Relaxed structures: amorphous Al57Si36Y7 oxide

A learned potential made each cell by melting and quenching, and DFT then relaxed it at 0 K.

A cell of the glass, with its volume free (Al21O62Si13Y3), relaxed in r2SCAN+rVV10:
99
Lattice="10.8835 0 0 0 10.8835 0 0 0 10.8835" pbc="T T T"
O 10.165 0.61 0.039
O 8.145 6.649 0.141
O 5.717 5.3 0.224
Si 8.796 10.758 0.191
O 7.654 1.068 0.536
Al 2.253 9.669 0.538
O 4.002 9.757 0.738
O 1.849 0.515 0.798
O 2.084 5.503 0.961
O 8.639 9.603 1.287
O 6.936 3.602 1.366
Al 9.031 7.788 1.403
O 10.428 3.781 1.482
Si 5.636 4.588 1.71
O 4.249 3.848 1.913
O 10.576 7.15 1.877
O 2.21 8.459 1.909
Al 7.568 2.119 2.031
Al 1.36 6.851 1.999
Al 2.611 4.325 2.168
Al 1.805 1.08 2.445
O 1.776 2.839 2.473
O 5.228 8.416 2.611
O 7.872 7.752 2.74
Al 3.675 9.224 2.71
Al 10.778 2.889 2.916
O 5.979 5.525 2.937
O 6.301 1.358 2.993
O 8.975 2.188 3.025
O 3.003 0.003 3.144
Y 7.084 9.867 3.133
Al 6.337 7.157 3.154
O 0.238 1.037 3.271
O 2.181 5.734 3.277
Al 9.568 0.935 4.164
O 8.619 10.437 4.332
O 0.162 3.547 4.526
Si 5.818 1.475 4.573
O 3.599 8.928 4.595
O 6.248 7.981 4.822
Si 2.516 5.87 4.883
O 5.445 10.822 4.902
O 4.357 2.262 4.958
O 4.061 6.461 5.002
Y 3.207 0.153 5.313
Si 4.632 7.921 5.284
O 6.937 2.177 5.417
O 2.742 4.339 5.385
O 1.4 6.874 5.423
O 9.624 1.852 5.782
O 1.222 1.327 5.886
Si 0.23 2.686 5.869
Si 3.92 3.443 6.084
Al 6.968 8.089 6.499
O 1.844 9.778 6.536
Al 8.112 2.364 6.626
O 5.127 4.304 6.666
O 7.262 6.45 6.742
Al 1.514 8.028 6.725
O 5.112 8.271 6.868
O 8.249 3.953 7.168
O 7.787 9.401 7.187
Al 0.857 0.174 7.256
O 0.48 3.397 7.274
O 3.295 2.703 7.407
O 2.891 7.255 7.477
Si 8.022 5.421 7.703
O 10.093 10.751 7.691
O 0.313 8.191 7.941
O 7.754 1.154 7.959
Si 8.554 10.54 8
Si 4.173 7.769 8.22
O 9.308 6.167 8.262
Al 1.729 2.934 8.425
O 1.542 1.088 8.612
Y 4.746 4.318 8.737
O 4.978 6.62 8.997
O 7.054 5.282 9.098
O 3.998 9.078 9.128
O 2.547 4.394 9.214
Si 0.599 8.342 9.492
Al 6.833 1.198 9.644
O 8.211 10.337 9.603
O 6.198 2.831 9.66
O 5.556 0.093 9.847
Al 9.529 6.452 9.916
O 1.741 7.31 10.019
O 1.202 9.771 10.012
O 0.647 2.742 10.122
Al 0.84 0.877 10.242
O 10.818 5.232 10.231
Al 1.695 5.583 10.154
Al 6.424 6.726 10.231
O 8.876 3.511 10.261
O 10.092 8.073 10.28
Si 5.014 9.565 10.335
Al 7.238 4.031 10.443
O 6.11 8.413 10.595
Si 10.382 3.711 10.781

A cell of the glass, with its volume free (Al22O64Si14Y2), relaxed in r2SCAN+rVV10:
102
Lattice="10.8972 0 0 0 10.8972 0 0 0 10.8972" pbc="T T T"
Y 3.634 2.234 0
O 8.617 1.941 0.156
O 1.493 1.43 0.283
O 4.313 7.728 0.562
O 6.101 1.253 0.679
O 10.577 3.717 0.698
Al 10.523 5.481 0.93
O 8.771 5.81 1.039
O 6.064 5.774 1.11
O 10.558 9.959 1.113
O 4.487 3.677 1.33
Al 0.675 0.378 1.423
Al 9.374 2.704 1.602
Si 4.849 6.822 1.733
O 4.052 1.253 2.105
Al 7.59 5.128 2.143
Si 5.591 0.792 2.151
O 10.41 1.447 2.271
O 8.026 3.484 2.26
O 0.501 5.802 2.389
O 3.703 5.886 2.424
O 5.588 10.095 2.364
O 1.939 0.068 2.646
Si 3.894 4.279 2.651
O 1.507 8.218 2.729
O 5.713 7.589 2.849
O 2.604 3.285 3.039
Si 0.453 7.138 3.319
O 9.823 7.687 3.288
Al 2.89 1.396 3.428
O 6.382 1.447 3.413
Si 6.127 9.022 3.465
O 7.568 5.762 3.728
O 7.669 9.346 3.697
Al 1.435 9.644 3.664
Al 10.664 1.243 4.014
O 10.521 3.294 4.032
O 4.825 4.181 3.986
Al 9.327 9.103 4.088
O 10.696 10.289 4.078
Al 1.323 3.463 4.282
O 1.49 1.667 4.539
O 4.285 0.876 4.824
O 0.77 7.187 4.937
O 5.28 9.066 4.889
Si 5.934 1.364 4.972
O 9.212 1.418 5.075
O 2.486 9.465 5.132
O 1.852 4.73 5.242
Si 7.724 5.626 5.285
Al 9.644 3.15 5.531
Si 5.238 4.155 5.538
Al 4.064 10.157 5.571
O 6.047 2.78 5.731
O 6.785 0.341 5.866
O 8.621 4.46 5.889
O 6.172 5.449 5.911
Al 1.979 7.898 5.928
O 3.358 6.771 6.047
O 7.991 7.091 5.953
O 9.126 9.384 5.968
Al 8.492 0.203 6.141
Si 2.753 5.263 6.425
O 4.026 4.244 6.578
O 0.01 2.732 6.708
Y 5.501 7.611 6.854
Si 8.763 8.092 6.984
O 4.412 9.985 7.257
O 9.363 0.779 7.585
O 1.487 8.281 7.553
Si 10.886 1.491 7.698
O 1.129 0.372 7.802
O 1.997 5.306 7.832
O 7.477 8.653 7.845
O 9.867 7.373 7.859
O 4.593 7.432 8.607
Al 1.496 9.738 8.555
Si 4.451 10.456 8.848
Al 0.5 7.282 8.913
O 7.208 1.677 9.083
O 4.172 1.089 9.169
O 10.539 2.064 9.235
Al 8.879 1.21 9.326
Al 2.749 5.235 9.415
O 3.079 9.609 9.447
Al 7.374 9.314 9.49
O 7.111 5.944 9.588
O 0.279 8.981 9.584
O 5.747 9.852 9.598
O 4.458 5.051 9.827
O 8.722 10.445 9.788
O 2.109 6.851 9.856
Al 3.564 7.893 9.911
O 2.094 3.761 10.108
O 10.422 6.263 10.165
Al 8.606 6.505 10.311
Si 5.951 5.142 10.392
Al 0.691 2.825 10.474
O 8.394 8.221 10.513
Si 7.038 2.162 10.605
O 6.528 3.658 10.61
Al 9.821 9.344 10.638

A cell of the glass, with its volume free (Al21O62Si13Y3), relaxed in r2SCAN+rVV10:
99
Lattice="10.4913 0 0 0 10.4913 0 0 0 10.4913" pbc="T T T"
O 3.036 1.361 0.006
O 1.035 10.107 0.024
O 8.525 9.899 0.192
O 1.217 7.501 0.409
Al 10.118 8.676 0.351
O 7.371 1.759 0.472
O 6.186 4.173 0.556
Al 10.341 3.395 0.751
Al 2.203 4.773 0.798
O 5.934 9.95 0.768
Si 7.375 0.21 1.033
O 8.731 4.225 1.03
Al 8.081 5.99 0.997
O 3.458 9.004 1.012
Si 7.335 3.235 1.121
O 10.268 1.712 1.191
O 3.418 3.651 1.338
O 9.041 7.446 1.313
Si 0.641 0.385 1.483
Al 2.569 7.666 1.724
Al 3.218 1.947 1.825
O 0.708 4.574 1.902
O 3.051 5.999 1.926
O 10.333 9.501 2.015
O 2.002 0.686 2.285
O 4.761 1.363 2.437
O 7.626 0.171 2.605
O 7.148 5.868 2.583
O 7.437 3.058 2.748
Al 3.587 4.532 2.922
Al 9.399 8.212 2.973
Y 4.317 9.795 2.999
O 5.478 8.028 3.143
O 2.486 8.439 3.318
O 0.231 6.997 3.37
Al 0.664 5.282 3.55
O 3.016 2.738 3.589
O 5.12 4.004 3.583
Si 6.663 7.13 3.631
Al 7.884 1.549 3.652
Al 6.769 4.47 3.786
O 9.635 1.393 4.01
O 8.024 7.88 3.987
Al 4.729 2.129 4.115
O 2.317 5.019 4.207
Al 1.148 8.17 4.331
O 10.185 9.208 4.532
O 6.42 1.697 4.665
O 6.155 6.093 4.83
O 4.1 0.545 4.883
O 10.206 4.664 4.859
Si 9.743 0.222 5.11
Al 2.581 3.511 5.097
O 7.709 4.019 5.17
O 8.266 0.281 5.739
O 4.167 3.186 5.846
Si 9.093 4.221 5.915
O 1.263 7.34 5.869
O 1.472 2.704 6.064
Al 6.739 0.957 6.213
O 3.395 8.711 6.231
O 0.429 0.288 6.261
Al 5.308 5.962 6.368
Al 4.024 10.289 6.445
O 3.563 6.093 6.591
O 5.829 9.894 6.591
Si 2.668 7.408 6.735
O 9.364 2.854 6.792
Si 1.469 1.351 6.876
O 8.984 5.395 7.114
Y 9.963 7.458 7.223
O 8.17 8.691 7.214
Si 4.852 3.162 7.33
O 2.858 0.74 7.384
O 5.893 1.936 7.391
O 5.859 7.268 7.374
Si 6.568 8.675 7.408
O 5.653 4.611 7.485
Si 9.64 2.186 8.245
O 1.938 7.623 8.218
O 8.819 0.844 8.397
O 0.829 1.851 8.359
O 3.737 3.258 8.516
Al 9.075 5.08 8.879
Al 8.497 9.693 8.898
O 0.142 5.966 9.011
O 6.651 9.242 8.965
O 9.843 8.542 9.083
O 4.124 9.571 9.161
Al 2.385 2.51 9.347
O 9.39 3.383 9.316
Si 1.526 6.688 9.487
Y 5.285 5.463 9.612
O 7.802 5.909 9.727
O 2.767 5.724 9.836
Si 5.345 8.977 10.075
O 1.333 3.587 10.24
Al 2.835 10.11 10.265
O 5.393 7.408 10.369

A cell of the glass, with its volume free (Al21O62Si13Y3), relaxed in r2SCAN+rVV10:
99
Lattice="10.6594 0 0 0 10.6594 0 0 0 10.6594" pbc="T T T"
Y 4.849 10.014 0.019
O 0.386 1.26 0.398
O 8.954 2.935 0.367
Y 7.136 1.876 0.59
O 10.408 7.083 0.551
Al 2.003 0.394 1.055
Al 9.902 0.076 1.212
O 3.055 4.65 1.245
Al 4.802 4.365 1.34
Si 6.791 6.746 1.274
O 3.196 9.734 1.453
O 5.334 0.965 1.557
O 2.862 7.128 1.736
O 6.644 8.316 1.701
O 5.573 5.829 1.802
O 8.157 6.067 1.753
Si 9.738 6.411 1.795
O 8.476 0.675 2.01
O 2.735 1.713 2.005
O 10.485 4.971 1.955
O 0.577 10.149 2.172
Si 4.244 1.667 2.517
O 4.926 3.212 2.721
Al 2.594 5.64 2.72
Al 3.271 8.581 2.788
O 9.944 7.269 3.151
O 10.511 2.764 3.437
Si 10.575 4.347 3.432
Al 6.476 8.822 3.35
O 4.77 8.994 3.615
Al 8.016 1.068 3.673
O 7.568 2.753 3.753
Al 0.664 9.388 3.83
O 1.368 4.948 3.921
O 2.026 8.382 3.928
O 4.189 0.978 3.997
O 3.73 5.176 4.024
O 6.812 10.457 3.995
Al 5.19 4.239 4.255
O 9.307 4.871 4.37
O 7.328 7.803 4.516
O 1.116 0.26 4.699
O 6.679 4.96 4.681
Al 9.079 7.402 4.657
Al 0.263 1.814 4.811
Si 7.944 3.967 4.786
O 9.28 0.903 4.873
O 9.952 8.962 4.921
Al 2.709 0.908 5.003
O 2.054 2.534 5.032
Al 5.243 10.443 4.984
Al 2.647 4.215 5.266
O 4.529 3.38 5.653
O 3.421 10.224 5.869
Al 9.202 10.176 5.926
O 5.78 1.072 6.147
O 5.391 8.928 6.119
O 8.23 3.44 6.283
Al 6.963 8.028 6.327
O 8.68 6.95 6.379
O 0.024 2.365 6.566
O 7.814 9.511 6.662
Si 5.02 2.3 6.799
O 2.412 4.931 6.782
Si 3.961 9.085 6.911
O 0.624 7.007 7.102
O 3.318 7.696 7.26
Al 9.532 3.569 7.388
O 9.779 0.018 7.532
O 3.623 1.782 7.497
Al 2.182 6.407 7.608
Si 9.805 6.673 7.587
Si 0.087 1.256 7.782
O 9.688 5.124 8.048
O 5.789 3.037 8.051
O 6.458 7.8 8.083
O 1.496 0.656 8.159
O 3.981 9.997 8.328
Si 3.059 0.708 8.562
O 5.223 5.521 8.746
O 9.986 2.32 8.806
O 9.498 7.788 8.756
Y 8.049 9.541 8.824
Si 5.051 3.961 9.16
Si 5.69 6.975 9.243
O 3.519 3.638 9.406
O 2.302 6.157 9.489
O 6.73 0.206 9.933
O 4.49 7.797 10.051
Al 10.579 8.354 10.088
O 1.602 8.764 10.082
O 3.122 0.787 10.17
Al 2.323 4.546 10.243
O 0.826 3.778 10.299
O 6.884 6.804 10.318
Si 10.397 2.67 10.458
O 9.521 9.725 10.5
Al 2.726 7.531 10.582
O 5.738 3.669 10.654

A cell of the glass, with its volume free (Al22O64Si14Y2), relaxed in r2SCAN+rVV10:
102
Lattice="10.6574 0 0 0 10.6574 0 0 0 10.6574" pbc="T T T"
Si 7.99 3.29 0.132
O 10.356 7.116 0.164
O 8.37 9.256 0.613
Si 1.052 7.741 0.771
Al 9.381 5.902 0.893
O 1.957 6.417 1.058
Y 10.636 2.784 1.224
O 7.963 6.768 1.437
O 3.993 0.658 1.529
O 8.327 2.634 1.62
O 5.43 5.73 1.571
Al 4.788 7.49 1.723
Si 7.666 8.31 1.728
O 6.09 8.726 1.722
O 3.303 8.41 1.834
O 0.515 8.886 1.842
O 5.393 3.015 2.245
O 10.153 4.977 2.229
O 9.888 0.67 2.296
Al 3.247 9.956 2.473
Si 4.991 4.52 2.597
O 3.392 4.709 2.66
Al 8.24 1.316 2.825
Al 5.067 1.396 2.849
O 6.653 0.527 2.94
Si 0.175 10.097 2.869
O 1.335 2.829 2.98
O 1.727 0.065 3.054
O 7.873 8.786 3.353
Al 2.052 4.312 3.602
Al 6.131 9.355 3.641
O 4.526 10.112 3.639
Si 10.139 5.608 3.736
O 9.852 7.152 3.727
O 5.297 7.579 3.673
Al 2.028 1.564 3.979
O 3.763 1.603 4.116
O 5.607 4.962 4.058
O 10.295 9.716 4.317
O 0.913 5.307 4.39
O 8.468 1.824 4.49
O 8.972 4.896 4.625
Al 9.159 8.441 4.613
Si 5.244 6.396 4.735
Al 4.538 0.221 5.312
O 2.63 3.718 5.274
O 3.702 6.226 5.337
O 5.916 1.765 5.439
O 5.947 9.667 5.546
O 1.293 1.59 5.574
Si 7.525 1.913 5.764
O 2.95 9.943 5.809
Si 8.884 4.409 6.145
Si 3.354 4.892 6.141
O 6.149 6.582 6.063
O 7.45 3.572 6.253
O 8.626 8.147 6.264
Al 1.166 3.224 6.434
O 10.192 3.671 6.623
O 3.974 1.183 6.837
Al 5.073 2.501 6.827
O 4.736 4.262 6.766
O 1.777 7.706 6.848
Al 2.245 0.865 6.886
O 7.85 1.116 7.096
Si 2.708 8.987 7.078
O 2.067 5.044 7.157
Al 6.472 5.2 7.193
O 8.305 5.554 7.171
Y 6.424 8.563 7.344
Al 9.107 7.09 7.605
O 1.795 2.356 7.867
Si 1.509 6.456 7.856
O 4.012 8.483 7.905
O 10.613 6.403 8.032
O 1.835 10.153 7.99
O 5.91 2.551 8.341
O 6.081 5.926 8.683
Al 7.215 1.26 8.769
O 8.17 7.844 8.879
O 7.219 10.12 8.974
O 2.475 6.513 9.158
O 9.914 9.816 9.225
Al 1.974 2.369 9.607
Si 8.474 9.27 9.64
Al 0.885 10.18 9.572
O 8.361 2.15 9.725
Al 3.53 8.258 9.718
O 3.648 1.912 9.908
Al 5.163 2.99 9.946
O 4.136 9.897 9.977
O 4.127 4.493 10.165
O 1.758 8.739 10.241
Al 5.528 5.657 10.321
O 1.025 1.101 10.356
O 5.907 1.327 10.479
O 1.505 3.813 10.479
Al 2.537 5.266 10.527
O 4.676 7.24 10.549
Si 4.455 0.621 10.612
O 6.542 4.002 10.56
O 9.152 4.413 10.648

A cell of the glass, with its volume free (Al21O64Si14Y3), relaxed in r2SCAN+rVV10:
102
Lattice="10.7839 0 0 0 10.7839 0 0 0 10.7839" pbc="T T T"
O 2.495 1.777 0.215
O 2.424 8.086 0.379
O 0.83 3.638 0.88
Al 1.273 9.282 0.911
O 4.153 6.006 0.995
O 8.435 4.343 1.082
Al 6.445 8.013 1.249
Y 9.155 2.144 1.33
Al 4.018 10.283 1.342
Si 5.852 2.19 1.393
O 10.448 8.726 1.382
Si 1.677 2.409 1.487
O 4.853 8.736 1.496
O 4.95 0.891 1.602
Al 3.557 7.48 1.647
O 7.706 9.254 1.606
O 0.52 1.303 1.966
O 6.799 6.644 2.168
O 2.443 9.94 2.216
O 5.289 3.484 2.252
Al 8.056 5.521 2.325
O 7.193 2.065 2.384
O 9.583 6.404 2.538
O 2.621 2.604 2.737
Si 10.229 7.838 2.723
O 9.309 0.232 2.843
Si 8.126 9.902 3.012
Al 3.855 3.657 3.302
O 3.221 7.739 3.411
Si 10.752 0.798 3.454
O 3.147 5.172 3.581
O 0.715 8.035 3.657
O 9.039 8.654 3.733
Al 6.554 3.088 3.795
O 7.722 4.505 3.804
O 6.841 10.402 3.758
Al 2.073 9.227 3.917
O 10.345 2.187 4.12
O 0.803 10.553 4.327
Si 3.307 6.46 4.482
O 4.896 3.139 4.656
O 7.052 2.171 5.321
Al 8.471 5.148 5.293
O 10.065 6.177 5.329
O 4.685 6.501 5.293
O 7.702 6.88 5.333
Al 9.223 7.766 5.295
Al 6.52 10.748 5.415
O 2.04 6.623 5.5
O 2.816 9.546 5.564
Al 10.657 2.881 5.663
O 0.941 4.228 5.771
Al 6.062 7.326 5.825
O 5.79 9.039 5.786
Si 0.782 5.78 6.032
O 4.983 0.587 6.104
O 9.091 3.588 6.052
O 8.076 10.655 6.143
Al 4.745 2.355 6.255
Al 4.303 9.736 6.517
O 7.195 4.693 6.608
O 9.774 8.805 6.571
O 0.686 1.702 6.69
Si 7.561 2.921 6.702
O 3.19 2.701 6.884
Y 0.997 10.09 6.956
Si 8.692 9.829 7.339
O 5.917 2.872 7.537
O 0.605 6.254 7.572
O 6.28 6.856 7.635
Si 1.869 2.33 7.668
O 8.199 2.103 7.905
Si 7.376 5.693 7.898
O 8.839 6.324 7.894
O 4.652 9.255 8.195
O 1.984 8.953 8.298
O 7.593 9.16 8.304
O 9.725 10.691 8.291
O 2.209 0.884 8.463
O 1.252 3.321 8.725
Si 10.278 6.591 8.678
Al 5.978 8.22 8.819
Al 9.093 1.371 9.161
Al 5.885 3.458 9.245
O 7.35 4.686 9.201
O 10.24 7.964 9.417
Al 3.252 8.633 9.399
O 4.652 4.577 9.513
O 4.352 7.226 9.491
O 10.284 5.337 9.776
Si 2.232 0.5 10.038
O 9.567 2.823 10.016
O 2.279 5.57 9.98
Al 1.061 4.384 10.067
Al 8.847 4.379 10.199
Si 3.853 5.787 10.196
O 6.848 7.986 10.334
Y 8.81 9.229 10.38
O 3.501 10.282 10.374
O 0.903 10.517 10.519
O 6.235 2.484 10.636
O 8.629 0.581 10.661
